Relaxed point defects in MgCd3Se4 (P-43m)

Each is one defect in a periodic cell, named by the atoms that it adds and removes. Nearby atoms may have rearranged, and its site needn't be the most stable one. Unless it was free, the lattice is the bulk crystal's, which may come from another functional.

One Se vacancy (Cd18Mg6Se23, charge -2), relaxed in r2SCAN+rVV10:
47
Lattice="-6.057 -6.057 6.057 -6.057 6.057 6.057 -6.057 0 -12.114" pbc="T T T"
Cd -9.154 -0.126 -8.842
Se -7.569 1.548 -7.579
Se -10.569 -1.717 -7.241
Mg -6.043 0.042 -6.191
Mg -12.127 -0.083 -5.973
Cd -9.059 3.068 -6.038
Mg -12.231 -5.808 -5.776
Cd -9.074 -3.532 -5.486
Se -7.467 -1.443 -4.651
Se -10.628 1.493 -4.573
Se -13.613 -1.491 -4.449
Cd -12.083 -3.804 -3.796
Cd -6.052 -3.007 -3.063
Cd -3.046 0.006 -3.069
Cd -6.066 3.014 -3.068
Cd -9.1 -0.092 -3.048
Cd -12.057 3.1 -3.003
Cd -15.108 0.038 -2.912
Se -10.725 -1.708 -1.741
Se -10.488 4.84 -1.736
Se -4.566 -1.468 -1.455
Se -7.555 1.471 -1.491
Se -13.511 1.544 -1.443
Se -16.774 -1.302 -1.277
Mg -12.023 -0.123 -0.168
Cd -9.136 3.167 -0.16
Cd -9.09 -2.976 -0.116
Mg -6.049 0.044 0.046
Se -10.614 -4.56 1.418
Se -10.615 1.51 1.361
Se -7.535 -1.48 1.493
Se -1.572 -1.486 1.548
Se -13.535 -1.438 1.463
Se -7.527 4.544 1.482
Se -4.577 1.467 1.618
Cd -15.134 0.572 2.491
Cd -9.107 0.051 2.992
Cd -6.052 -2.986 3.132
Cd -6.012 3.115 3.158
Se -7.622 -4.562 4.582
Se -10.633 -1.476 4.575
Se -13.542 1.48 4.57
Se -7.516 1.455 4.61
Mg -12.111 0.013 6.074
Cd -9.099 2.988 6.103
Cd -9.09 -2.994 6.154
Se -10.664 1.475 7.614

One Se vacancy (Cd18Mg6Se23, charge +1, atomic moments summing to 0.3 μB), relaxed in r2SCAN+rVV10:
47
Lattice="-6.057 -6.057 6.057 -6.057 6.057 6.057 -6.057 0 -12.114" pbc="T T T"
Se -7.518 1.436 -7.564
Se -10.623 -1.549 -7.48
Mg -12.106 -0.013 -6.059
Cd -9.064 2.988 -6.05
Cd -9.031 -3.044 -6.023
Mg -6.033 -0.012 -6.049
Se -13.561 -1.538 -4.595
Se -7.523 -1.495 -4.551
Se -10.635 1.464 -4.58
Se -4.595 1.503 -4.572
Se -13.577 4.568 -4.53
Cd -9.062 0.023 -3.034
Cd -3.041 0.011 -3.04
Cd -12.092 2.995 -3
Cd -12.15 -2.956 -2.923
Se -16.646 -1.496 -1.482
Se -10.587 -1.474 -1.472
Se -4.558 -1.463 -1.465
Se -13.605 1.443 -1.457
Se -7.537 1.508 -1.489
Se -10.624 4.631 -1.542
Cd -9.057 -3.041 0.023
Mg -12.089 -0.001 0.028
Mg -6.074 0.006 -0.015
Cd -9.086 3.065 -0.02
Se -7.523 -1.475 1.491
Se -13.645 -1.439 1.462
Se -10.607 1.496 1.471
Se -4.591 1.467 1.493
Se -7.538 4.597 1.482
Cd -15.215 0.123 2.93
Cd -12.136 -2.987 3.017
Cd -6.036 -3.037 3.001
Cd -9.066 0.011 3.04
Cd -3.077 -0.027 3.033
Cd -6.07 3.032 3.017
Cd -12.071 3.022 3.05
Se -13.615 1.489 4.544
Se -7.518 -4.562 4.582
Se -10.631 -1.47 4.572
Se -7.517 1.485 4.595
Mg -6.182 5.896 5.92
Cd -9.124 -3.05 6.047
Mg -12.125 0.006 6.039
Cd -9.079 3.03 6.058
Se -10.616 1.464 7.525
Cd -9.064 -0.017 9.052

One interstitial Se atom (Cd18Mg6Se25, charge -2), loosely relaxed in r2SCAN+rVV10:
49
Lattice="-6.057 -6.057 6.057 -6.057 6.057 6.057 -6.057 0 -12.114" pbc="T T T"
Cd -8.986 -0.023 -9.058
Se -10.598 -1.477 -7.529
Se -7.609 1.528 -7.425
Cd -9.083 -3.176 -6.063
Mg -6.063 0.01 -6.052
Cd -9.091 3.286 -6.057
Se -10.56 1.519 -4.692
Se -7.572 -1.48 -4.589
Se -13.675 -1.293 -4.49
Se -4.453 1.325 -4.527
Se -10.881 -4.203 -4.285
Cd -11.903 3.316 -3.302
Cd -9.177 -0.024 -3.056
Cd -6.06 -2.98 -3.033
Cd -2.821 -0.084 -2.977
Cd -12.315 -2.747 -2.767
Cd -15.244 0.084 -2.805
Cd -5.833 2.704 -2.743
Se -13.342 1.864 -1.783
Se -10.55 4.767 -1.569
Se -4.496 -1.524 -1.495
Se -7.595 1.309 -1.375
Se -10.708 -1.295 -1.294
Mg -17.785 0.062 -0.052
Cd -9.252 2.989 -0.142
Cd -9.185 -3.055 -0.034
Mg -6.053 -0.165 0.003
Se -15.137 -0.058 -0.008
Mg -12.5 0.063 0.046
Se -1.406 -1.294 1.288
Se -7.616 4.488 1.311
Se -4.51 1.313 1.375
Se -10.767 1.476 1.43
Se -7.615 -1.527 1.492
Se -13.242 -1.784 1.847
Cd -6.278 2.706 2.735
Cd -15.04 0.081 2.8
Cd -6.045 -2.982 3.026
Cd -9.292 -0.085 2.968
Se -4.939 4.276 4.211
Se -7.66 1.324 4.517
Se -7.402 -4.58 4.617
Se -13.589 1.515 4.566
Se -10.556 -1.568 4.738
Mg -6.055 0.009 6.047
Mg -12.115 -0.004 6.054
Cd -8.982 3.001 6.082
Cd -8.915 -3.065 6.187
Se -10.635 1.512 7.538

One interstitial Se atom (Cd18Mg6Se25, charge -1, atomic moments summing to 0.7 μB), relaxed in r2SCAN+rVV10:
49
Lattice="-6.057 -6.057 6.057 -6.057 6.057 6.057 -6.057 0 -12.114" pbc="T T T"
Cd -8.953 -0.042 -9.12
Se -10.569 -1.424 -7.55
Se -7.435 1.402 -7.506
Cd -9.04 -2.982 -6.041
Mg -5.984 -0.016 -5.953
Cd -8.818 2.774 -5.756
Se -10.576 -4.454 -4.475
Se -7.521 -1.458 -4.495
Se -13.522 -1.423 -4.503
Se -10.647 1.413 -4.521
Se -4.516 1.469 -4.458
Cd -12.016 3.234 -3.165
Cd -2.805 0.018 -3.008
Cd -12.071 -2.975 -2.928
Cd -9.136 -0.077 -2.935
Cd -5.862 2.881 -2.676
Se -4.541 -1.399 -1.568
Se -13.489 1.764 -1.605
Se -10.609 4.676 -1.505
Se -7.577 1.372 -1.369
Se -7.501 -4.533 -1.337
Se -10.734 -1.408 -1.314
Se -15.388 -0.919 -0.554
Mg -17.838 0.045 -0.171
Cd -9.35 2.867 -0.089
Mg -12.573 -0.083 -0.02
Mg -6.042 -0.097 0.034
Cd -9.135 -2.999 0.062
Se -7.771 4.431 1.291
Se -10.867 1.361 1.437
Se -4.497 1.382 1.434
Se -7.579 -1.454 1.55
Se -13.383 -1.641 1.882
Cd -6.223 2.771 2.81
Cd -6.027 -2.989 3.049
Cd -9.245 -0.004 3.009
Cd -15.025 0.064 3.058
Cd -12.097 3.002 3.087
Se -7.593 1.408 4.558
Se -7.496 -4.449 4.671
Se -10.612 -1.396 4.791
Cd -8.976 3.196 5.939
Mg -6.043 -0.008 6.031
Cd -9.026 -2.957 6.166
Mg -12.125 0.019 6.314
Se -7.373 4.739 7.348
Se -10.54 1.734 7.437
Cd -9.024 0.171 9.02
Se -11.478 -0.948 9.545

One interstitial Mg atom (Cd18Mg7Se24, charge +2), relaxed in r2SCAN+rVV10:
49
Lattice="-6.057 -6.057 6.057 -6.057 6.057 6.057 -6.057 0 -12.114" pbc="T T T"
Se -7.52 -1.439 -10.626
Se -7.59 1.414 -7.492
Cd -9.073 -3.054 -6.298
Cd -9.124 3.042 -6.096
Mg -6.066 -0.014 -6.042
Se -10.665 1.507 -4.611
Se -10.564 -4.517 -4.504
Se -7.601 -1.566 -4.507
Se -4.617 1.409 -4.515
Cd -12.14 3.036 -3.059
Cd -12.366 -3.049 -3.027
Mg -9.087 -3.035 -3.029
Cd -2.974 -0.003 -2.98
Cd -9.084 0.226 -3.027
Se -7.614 -4.52 -1.554
Se -10.575 -1.56 -1.551
Se -13.558 1.409 -1.543
Se -4.538 -1.463 -1.444
Se -7.501 1.51 -1.446
Se -10.681 4.522 -1.43
Mg -12.111 -0.011 -0.01
Mg -6.043 -0.002 0.016
Cd -9.049 3.042 0.033
Cd -9.107 -3.051 0.237
Se -13.555 -1.534 1.43
Se -10.58 1.414 1.435
Se -7.517 -1.463 1.507
Se -4.598 1.505 1.479
Se -7.531 4.617 1.473
Cd -6.059 -3.05 3.028
Cd -15.149 -0.249 3.028
Cd -3.069 0.003 2.984
Cd -11.87 3.001 3.027
Cd -6.057 3.059 3.026
Cd -12.089 -3.016 3.054
Cd -9.043 0.005 3.074
Se -4.602 -1.462 4.549
Se -7.526 -4.545 4.611
Se -10.654 -1.436 4.569
Se -7.513 1.506 4.578
Cd -9.137 -3.025 6.036
Mg -6.071 -0.002 6.044
Mg -6.068 -6.044 6.051
Mg -12.106 0.013 6.065
Cd -9.035 3.034 6.072
Se -7.582 -1.462 7.499
Se -10.648 1.515 7.501
Cd -9.144 0 9.035
Se -10.645 -1.438 10.639

One interstitial Mg atom (Cd18Mg7Se24, charge +1, atomic moments summing to 0.5 μB), relaxed in r2SCAN+rVV10:
49
Lattice="-6.057 -6.057 6.057 -6.057 6.057 6.057 -6.057 0 -12.114" pbc="T T T"
Se -7.513 -1.437 -10.628
Se -7.596 1.402 -7.491
Cd -9.064 -3.053 -6.289
Cd -9.119 3.042 -6.098
Mg -6.075 -0.024 -6.036
Se -10.677 1.519 -4.621
Se -10.575 -4.52 -4.515
Se -7.599 -1.562 -4.505
Se -4.619 1.393 -4.51
Cd -12.363 -3.045 -3.023
Mg -9.087 -3.043 -3.029
Cd -2.982 -0.013 -2.982
Cd -9.085 0.227 -3.028
Cd -12.137 3.032 -3.044
Se -10.575 -1.561 -1.551
Se -7.602 -4.522 -1.544
Se -13.558 1.393 -1.547
Se -4.531 -1.459 -1.421
Se -7.492 1.52 -1.437
Se -10.686 4.518 -1.419
Mg -12.099 -0.022 -0.019
Mg -6.042 0.008 0.02
Cd -9.056 3.039 0.035
Cd -9.112 -3.054 0.231
Se -13.548 -1.537 1.419
Se -10.576 1.401 1.436
Se -7.505 -1.458 1.51
Se -4.592 1.51 1.483
Se -7.522 4.62 1.473
Cd -12.092 -3.02 3.042
Cd -6.058 -3.046 3.027
Cd -15.148 -0.248 3.027
Cd -3.066 -0.003 2.989
Cd -11.871 3.009 3.024
Cd -6.057 3.063 3.025
Cd -9.047 -0.002 3.069
Se -4.613 -1.457 4.547
Se -7.53 -4.547 4.604
Se -10.661 -1.433 4.572
Se -7.519 1.511 4.573
Cd -9.141 -3.021 6.026
Mg -6.074 0.009 6.04
Mg -6.064 -6.03 6.056
Mg -12.113 0.027 6.059
Cd -9.031 3.037 6.082
Se -7.589 -1.458 7.477
Se -10.644 1.513 7.506
Cd -9.137 -0.01 9.036
Se -10.656 -1.434 10.638

Se in place of one Mg atom (Cd18Mg5Se25, charge -2), loosely relaxed in r2SCAN+rVV10:
48
Lattice="-6.057 -6.057 6.057 -6.057 6.057 6.057 -6.057 0 -12.114" pbc="T T T"
Cd -8.957 -0.049 -9.168
Se -7.47 1.46 -7.568
Se -10.487 -1.441 -7.49
Se -10.692 4.625 -7.368
Cd -9.088 3.002 -6.159
Mg -6.08 -0.069 -6.075
Cd -9.132 -3.196 -5.983
Se -10.712 -4.762 -4.677
Se -7.556 -1.555 -4.583
Se -10.592 1.418 -4.592
Se -13.511 4.535 -4.629
Se -13.536 -1.545 -4.546
Se -4.615 1.327 -4.532
Cd -11.942 -3.136 -3.095
Cd -12.108 2.984 -3.073
Cd -9.075 -0.06 -3.012
Cd -15.152 -0.199 -2.92
Cd -2.966 -0.145 -2.816
Se -13.576 1.434 -1.499
Se -7.549 1.523 -1.534
Se -10.624 4.506 -1.468
Se -4.681 -1.626 -1.427
Se -10.611 -1.532 -1.439
Se -1.476 0.576 -0.641
Mg -6.036 0.079 -0.083
Mg -12.129 -0.042 0
Cd -9.121 -3.109 0.121
Cd -9.092 2.984 0.057
Se -7.546 -1.354 1.346
Se -13.59 -1.529 1.477
Se -10.639 1.403 1.521
Se -4.64 1.441 1.567
Se -7.545 4.518 1.554
Cd -5.711 -2.783 2.799
Cd -12.034 -3.011 3.005
Cd -15.207 -0.012 2.968
Cd -12.184 2.93 3.04
Cd -9.105 -0.12 3.111
Cd -5.962 3.073 3.169
Se -7.945 -3.674 3.714
Se -13.674 1.421 4.612
Se -7.534 1.427 4.574
Se -10.699 -1.496 4.71
Mg -6.053 -0.049 6.049
Mg -12.188 0.001 6.123
Cd -9.033 2.99 6.117
Cd -9.004 -3.19 6.172
Se -10.552 1.366 7.552

Se in place of one Mg atom (Cd18Mg5Se25, charge +1, atomic moments summing to 0.6 μB), relaxed in r2SCAN+rVV10:
48
Lattice="-6.057 -6.057 6.057 -6.057 6.057 6.057 -6.057 0 -12.114" pbc="T T T"
Se -6.363 0.297 -11.782
Cd -9.131 0.035 -9.034
Se -7.537 1.476 -7.531
Cd -9.028 -3.019 -6.137
Cd -9.103 3.055 -6.087
Mg -6.072 -0.002 -6.035
Se -7.545 -1.507 -4.579
Se -10.602 1.46 -4.609
Se -4.575 1.483 -4.59
Se -10.555 -4.523 -4.48
Se -13.645 4.484 -4.483
Cd -3.059 -0.078 -3.113
Cd -12.15 -2.974 -2.965
Cd -9.068 -0.008 -3.037
Cd -11.993 2.943 -2.979
Cd -6.048 3.019 -3.035
Se -10.624 -1.454 -1.473
Se -4.579 -1.468 -1.486
Se -13.584 1.449 -1.512
Se -7.531 1.477 -1.496
Se -10.638 4.58 -1.453
Cd -9.093 -3.027 -0.015
Mg -12.102 0.012 0.016
Mg -6.071 0.001 -0.007
Cd -9.064 3.013 -0.006
Se -7.502 4.57 1.445
Se -13.578 -1.5 1.455
Se -7.541 -1.489 1.467
Se -10.616 1.487 1.477
Se -4.56 1.465 1.459
Cd -5.976 -2.997 2.936
Cd -9.079 -0.006 3.013
Cd -12.096 3.022 3.016
Cd -6.022 3.039 3.003
Cd -15.06 -0.102 3.086
Se -7.597 -4.507 4.46
Se -7.494 1.466 4.533
Se -10.646 -1.46 4.553
Se -4.596 -1.496 4.591
Se -13.594 1.5 4.564
Cd -9.085 2.983 5.935
Cd -9.13 -2.996 6.046
Mg -12.109 0.024 6.035
Mg -6.07 0 6.067
Se -7.538 -1.505 7.521
Se -10.582 1.477 7.5
Cd -9.095 -0.036 9.072
Se -10.655 -1.459 10.632

Se in place of one Mg atom (Cd18Mg5Se25, charge -1, atomic moments summing to 0.6 μB), loosely relaxed in r2SCAN+rVV10:
48
Lattice="-6.057 -6.057 6.057 -6.057 6.057 6.057 -6.057 0 -12.114" pbc="T T T"
Cd -9.005 -0.053 -9.1
Se -7.54 1.501 -7.55
Se -10.56 -1.469 -7.477
Se -10.691 4.592 -7.447
Mg -6.106 -0.029 -6.108
Cd -9.103 3.043 -6.066
Mg -12.12 -0.024 -6.044
Cd -9.141 -3.148 -5.927
Se -10.714 -4.72 -4.634
Se -7.532 -1.516 -4.584
Se -10.608 1.435 -4.573
Se -4.624 1.418 -4.624
Se -13.559 -1.495 -4.518
Se -13.578 4.422 -4.497
Cd -11.99 -3.124 -3.068
Cd -3.08 -0.167 -3.085
Cd -9.075 -0.052 -3.028
Cd -12.059 2.941 -2.959
Cd -15.161 -0.087 -2.931
Se -4.603 -1.557 -1.456
Se -10.638 -1.492 -1.459
Se -7.531 1.478 -1.516
Se -10.609 4.563 -1.464
Se -13.606 1.45 -1.433
Se -1.105 0.044 -0.624
Cd -9.106 -3.045 0.035
Mg -12.138 -0.038 0.022
Mg -6.037 0.027 -0.05
Cd -9.086 2.992 -0.007
Se -7.521 -1.432 1.423
Se -13.606 -1.496 1.514
Se -4.524 1.438 1.46
Se -10.637 1.452 1.482
Se -7.497 4.493 1.477
Cd -5.859 -2.882 2.92
Cd -12.084 -3.047 2.996
Cd -9.073 -0.021 3.032
Cd -15.187 0.061 3
Cd -12.135 2.988 3.029
Cd -5.94 3.012 3.071
Se -7.928 -4.089 4.062
Se -10.694 -1.431 4.573
Se -13.618 1.478 4.601
Se -7.509 1.45 4.556
Cd -9.13 -2.917 6.123
Mg -12.162 0.011 6.081
Cd -9.048 2.973 6.084
Se -10.609 1.406 7.554

Mg in place of one Se atom (Cd18Mg7Se23, charge +2), relaxed in r2SCAN+rVV10:
48
Lattice="-6.057 -6.057 6.057 -6.057 6.057 6.057 -6.057 0 -12.114" pbc="T T T"
Se -7.529 -1.464 -10.557
Mg -6.099 0.004 -9.083
Se -7.495 1.476 -7.543
Cd -8.745 -2.752 -6.345
Mg -12.13 -0.047 -6.012
Cd -9.039 3.143 -5.968
Mg -6.082 0.029 -5.853
Se -10.547 1.44 -4.647
Se -13.339 -1.694 -4.484
Se -7.546 -1.511 -4.444
Cd -11.49 -3.299 -3.245
Cd -15.003 -0.142 -3.144
Cd -3.115 0.098 -3.077
Cd -11.977 2.847 -3.005
Cd -9.122 0.016 -2.933
Se -10.665 -1.514 -1.469
Se -4.554 -1.444 -1.485
Se -13.58 1.401 -1.51
Se -7.535 1.545 -1.513
Se -10.675 4.669 -1.484
Cd -9.031 -2.964 0.021
Mg -6.072 0.033 -0.038
Cd -9.039 3.015 0.043
Mg -12.137 -0.055 0.052
Se -4.583 1.548 1.401
Se -10.696 -4.41 1.506
Se -7.477 -1.445 1.496
Se -10.622 1.472 1.454
Se -7.586 4.645 1.491
Se -13.788 -1.241 1.607
Cd -15.42 0.602 2.835
Cd -6.013 -3.097 2.918
Cd -12.193 -2.84 3.044
Cd -9.05 0.023 3.026
Cd -6.087 3.043 2.958
Cd -3.26 0.117 3.094
Cd -12.049 2.957 3.088
Se -7.553 -4.523 4.521
Se -4.627 -1.548 4.584
Se -10.586 -1.438 4.593
Se -13.631 1.486 4.579
Se -7.471 1.488 4.591
Mg -6.327 5.767 5.667
Cd -9.172 2.931 5.943
Mg -12.13 -0.009 6.028
Cd -9.01 -2.944 6.074
Se -10.553 1.389 7.529
Se -10.558 -1.523 10.56

Mg in place of one Se atom (Cd18Mg7Se23, charge +4), relaxed in r2SCAN+rVV10:
48
Lattice="-6.057 -6.057 6.057 -6.057 6.057 6.057 -6.057 0 -12.114" pbc="T T T"
Se -7.645 1.339 -7.556
Cd -8.747 -2.747 -6.624
Mg -6.046 0.013 -6.106
Cd -9.194 2.959 -6.126
Se -10.724 1.445 -4.674
Se -7.589 -1.583 -4.528
Se -4.666 1.365 -4.524
Cd -9.119 0.279 -3.082
Cd -12.148 2.954 -3.119
Cd -3.012 -0.023 -3.016
Cd -6.056 3.013 -3.05
Mg -8.914 -2.871 -2.867
Cd -12.688 -2.731 -2.724
Se -7.615 -4.529 -1.564
Se -10.589 -1.577 -1.56
Se -13.59 1.325 -1.591
Se -4.553 -1.486 -1.47
Se -7.545 1.507 -1.495
Se -10.741 4.461 -1.463
Mg -6.114 -0.051 -0.066
Mg -12.138 0.01 0.023
Cd -9.085 2.99 0.036
Cd -9.145 -3.102 0.312
Se -13.609 -1.58 1.352
Se -10.556 1.34 1.425
Se -4.689 1.464 1.385
Se -7.583 4.595 1.438
Se -7.541 -1.488 1.471
Se -1.528 -1.498 1.522
Cd -3.193 0.009 2.891
Cd -6.097 3.007 2.942
Cd -6.088 -3.084 2.966
Cd -11.77 2.956 2.983
Cd -9.026 -0.049 3.088
Cd -14.821 -0.568 3.356
Se -10.699 -1.463 4.517
Se -4.656 -1.498 4.511
Se -7.531 1.501 4.548
Se -7.574 -4.536 4.557
Mg -6.425 5.687 5.686
Cd -9.228 -3.076 5.985
Mg -6.126 -0.033 5.991
Cd -9.072 2.991 6.042
Mg -12.097 -0.057 6.075
Se -7.636 -1.511 7.419
Se -10.696 1.508 7.446
Cd -9.208 0 8.926
Se -10.623 -1.51 10.541

Mg in place of one Se atom (Cd18Mg7Se23, charge -2), relaxed in r2SCAN+rVV10:
48
Lattice="-6.057 -6.057 6.057 -6.057 6.057 6.057 -6.057 0 -12.114" pbc="T T T"
Cd -9.175 -0.132 -8.885
Se -7.64 1.499 -7.493
Se -10.567 -1.674 -7.288
Mg -6.171 -0.026 -6.123
Cd -9.13 3.105 -6.061
Mg -12.131 -0.1 -6.012
Se -4.671 1.515 -4.674
Se -10.636 1.498 -4.588
Se -13.475 -1.62 -4.459
Se -7.618 -1.509 -4.527
Cd -12.211 -4.285 -3.758
Mg -9.69 -2.849 -3.707
Cd -3.141 -0.003 -3.15
Cd -12.073 3.123 -3.075
Cd -14.999 -0.055 -3.018
Cd -8.965 0.236 -2.974
Se -10.523 -1.495 -1.62
Se -10.581 4.777 -1.62
Se -4.565 -1.5 -1.486
Se -13.469 1.529 -1.538
Se -7.436 1.627 -1.408
Mg -12.086 -0.04 -0.124
Cd -15.849 1.568 -0.1
Cd -9.178 3.153 -0.084
Cd -9.036 -3.014 -0.015
Mg -6.028 -0.005 0.003
Se -10.633 1.487 1.411
Se -7.505 -1.466 1.51
Se -13.647 -1.356 1.468
Se -1.535 -1.429 1.458
Se -4.527 1.401 1.506
Se -7.552 4.534 1.493
Cd -15.31 0.527 2.718
Cd -12.118 -2.906 2.95
Cd -9.096 0.032 3.015
Cd -6.041 2.938 3.017
Cd -12.115 2.998 3.039
Cd -6.014 -2.997 3.137
Se -7.717 -4.551 4.437
Se -4.661 4.585 4.526
Se -10.611 -1.465 4.602
Se -7.535 1.439 4.615
Se -13.499 1.452 4.668
Mg -6.174 -5.918 5.96
Cd -9.04 -3 6.132
Cd -9.091 2.988 6.106
Mg -12.063 -0.014 6.15
Se -10.606 1.463 7.637

Mg in place of one Se atom (Cd18Mg7Se23, charge +3, atomic moments summing to 0.3 μB), relaxed in r2SCAN+rVV10:
48
Lattice="-6.057 -6.057 6.057 -6.057 6.057 6.057 -6.057 0 -12.114" pbc="T T T"
Se -7.615 1.365 -7.552
Cd -8.906 -2.927 -6.369
Mg -6.076 -0.026 -6.082
Cd -9.161 2.971 -6.11
Se -10.699 1.446 -4.645
Se -4.673 1.412 -4.556
Se -7.58 -1.572 -4.488
Mg -9.181 -3.156 -3.14
Cd -9.095 0.21 -3.059
Cd -12.134 2.973 -3.084
Cd -3.039 -0.003 -3.045
Cd -12.463 -2.881 -2.852
Se -10.541 -1.568 -1.551
Se -13.589 1.358 -1.56
Se -7.593 -4.489 -1.548
Se -4.537 -1.48 -1.466
Se -7.534 1.508 -1.486
Se -10.705 4.525 -1.496
Mg -6.1 -0.045 -0.052
Mg -12.118 -0.026 -0.012
Cd -9.085 3.025 -0.002
Cd -9.11 -3.082 0.242
Se -13.625 -1.534 1.38
Se -10.585 1.389 1.41
Se -4.659 1.452 1.421
Se -7.576 4.6 1.445
Se -7.531 -1.482 1.491
Se -1.517 -1.502 1.517
Cd -3.155 -0.014 2.945
Cd -6.062 -3.079 2.974
Cd -12.137 -3.014 3.013
Cd -11.842 2.978 3.007
Cd -6.098 3.01 2.953
Cd -15.031 -0.264 3.128
Cd -9.057 -0.021 3.059
Se -7.579 -4.537 4.547
Se -10.682 -1.462 4.531
Se -4.57 4.547 4.505
Se -4.626 -1.527 4.554
Se -7.529 1.487 4.553
Mg -6.389 5.738 5.727
Cd -9.21 -3.068 6.008
Mg -12.131 -0.033 6.038
Mg -6.106 -0.036 6.007
Cd -9.076 2.983 6.05
Se -7.595 -1.53 7.449
Se -10.677 1.47 7.466
Cd -9.158 -0.021 8.966

Mg in place of one Se atom (Cd18Mg7Se23, charge -1, atomic moments summing to 0.4 μB), relaxed in r2SCAN+rVV10:
48
Lattice="-6.057 -6.057 6.057 -6.057 6.057 6.057 -6.057 0 -12.114" pbc="T T T"
Cd -9.177 -0.169 -8.898
Se -7.55 1.5 -7.658
Se -10.552 -1.731 -7.265
Mg -6.158 -0.038 -6.191
Cd -9.119 2.99 -6.162
Mg -12.117 -0.115 -6.028
Cd -9.871 -4.239 -5.807
Se -4.668 1.446 -4.674
Se -7.623 -1.562 -4.595
Se -10.665 1.495 -4.602
Se -13.605 -1.511 -4.498
Cd -12.254 -3.919 -3.973
Mg -9.197 -3.096 -3.167
Cd -3.095 -0.009 -3.138
Cd -9.01 0.157 -3.056
Cd -15.09 0.016 -2.966
Cd -12.149 3.027 -3.012
Se -10.577 4.742 -1.69
Se -10.565 -1.553 -1.633
Se -7.517 -4.451 -1.486
Se -4.527 -1.471 -1.454
Se -7.482 1.545 -1.449
Se -13.634 1.555 -1.394
Mg -12.104 -0.039 -0.142
Cd -9.149 3.146 -0.134
Mg -6.027 0.017 0.017
Cd -9.093 -2.953 0.134
Se -13.546 -1.545 1.365
Se -10.611 1.482 1.364
Se -7.547 4.564 1.438
Se -1.53 -1.466 1.495
Se -7.488 -1.44 1.544
Se -4.547 1.428 1.547
Cd -15.164 0.209 2.568
Cd -12.088 -3.007 2.992
Cd -9.087 0.068 3.021
Cd -6.042 3.029 3.027
Cd -11.969 3.088 2.966
Cd -6.017 -3.002 3.139
Se -7.73 -4.523 4.469
Se -10.669 -1.416 4.56
Se -7.501 1.459 4.6
Se -4.667 4.639 4.609
Mg -6.245 -5.935 6.009
Cd -9.137 -2.965 6.107
Mg -12.134 0.055 6.072
Cd -9.071 2.971 6.102
Se -10.657 1.476 7.59

Mg in place of one Se atom (Cd18Mg7Se23, charge -3, atomic moments summing to 0.4 μB), relaxed in r2SCAN+rVV10:
48
Lattice="-6.057 -6.057 6.057 -6.057 6.057 6.057 -6.057 0 -12.114" pbc="T T T"
Cd -9.093 -0.055 -8.973
Se -7.557 1.539 -7.541
Se -10.539 -1.565 -7.408
Cd -9.902 -4.284 -6.108
Mg -6.158 -0.019 -6.125
Cd -9.065 3.068 -6.054
Mg -12.094 -0.096 -6.014
Se -4.634 1.5 -4.672
Se -10.626 1.506 -4.57
Se -13.477 -1.592 -4.473
Se -7.572 -1.435 -4.472
Cd -12.127 -4.275 -3.87
Mg -9.753 -2.709 -3.717
Cd -3.116 0 -3.124
Cd -6.092 -3.064 -2.988
Cd -15.023 -0.055 -3.021
Cd -12.103 3.08 -3.015
Cd -8.953 0.283 -2.929
Se -10.6 4.701 -1.554
Se -4.557 -1.52 -1.477
Se -10.494 -1.418 -1.528
Se -13.545 1.522 -1.492
Se -7.399 1.654 -1.373
Mg -12.131 -0.03 -0.081
Cd -9.013 -3.03 -0.027
Mg -6.017 -0.019 0.002
Cd -9.197 3.112 -0.032
Se -7.491 -1.48 1.511
Se -13.657 -1.359 1.505
Se -4.519 1.427 1.46
Se -10.656 1.469 1.462
Se -7.548 4.525 1.5
Cd -15.543 0.503 2.598
Cd -12.1 -2.911 2.921
Cd -9.093 0.004 3.016
Cd -6.034 2.925 3.009
Cd -6.002 -3.006 3.152
Se -7.655 -4.604 4.476
Se -4.623 4.524 4.516
Se -10.606 -1.477 4.602
Se -13.588 1.4 4.589
Se -7.53 1.42 4.602
Mg -6.093 -6.029 6.011
Cd -8.999 -2.997 6.108
Mg -12.118 -0.016 6.095
Cd -9.118 2.927 6.11
Se -7.598 4.538 7.494
Se -10.665 1.423 7.618

Cd in place of one Se atom (Cd19Mg6Se23, charge +4), relaxed in r2SCAN+rVV10:
48
Lattice="-6.057 -6.057 6.057 -6.057 6.057 6.057 -6.057 0 -12.114" pbc="T T T"
Cd -6.134 -0.054 -9.059
Se -7.597 1.442 -7.513
Cd -8.727 -2.703 -6.398
Cd -9.237 3.202 -5.912
Mg -6.015 0.04 -5.848
Se -10.559 1.402 -4.649
Se -7.513 -1.487 -4.51
Cd -3.018 0.094 -3.067
Cd -12.068 2.747 -3.067
Cd -9.057 0.021 -3.007
Cd -12.499 -2.561 -2.633
Se -7.516 1.541 -1.557
Se -4.532 -1.386 -1.517
Se -13.596 1.387 -1.466
Se -10.645 4.555 -1.48
Se -7.457 -4.477 -1.431
Se -10.57 -1.426 -1.432
Mg -6.094 0.014 -0.079
Cd -9.039 -2.987 0.041
Mg -11.997 0.082 0.056
Cd -8.861 2.911 0.174
Se -13.52 -1.472 1.417
Se -4.615 1.514 1.355
Se -10.59 -4.492 1.477
Se -7.52 -1.411 1.453
Se -10.569 1.533 1.52
Se -7.505 4.68 1.48
Cd -6.095 -3.002 2.931
Cd -6.035 3.033 2.915
Cd -12.024 -2.985 3.04
Cd -9.025 0.016 3.042
Cd -3.334 0.01 2.963
Cd -12.014 3.057 3.043
Cd -14.629 -0.352 3.425
Se -7.53 -4.487 4.547
Se -7.454 1.533 4.54
Se -4.636 -1.537 4.584
Se -10.621 -1.396 4.56
Mg -6.492 5.609 5.493
Cd -9.25 2.878 5.812
Cd -9.138 -2.999 5.987
Mg -6.064 0.013 6.022
Mg -12.047 0.053 6.076
Se -7.538 -1.492 7.456
Se -10.608 1.545 7.54
Se -7.557 4.519 7.541
Cd -9.062 0.045 8.953
Se -10.552 -1.487 10.509
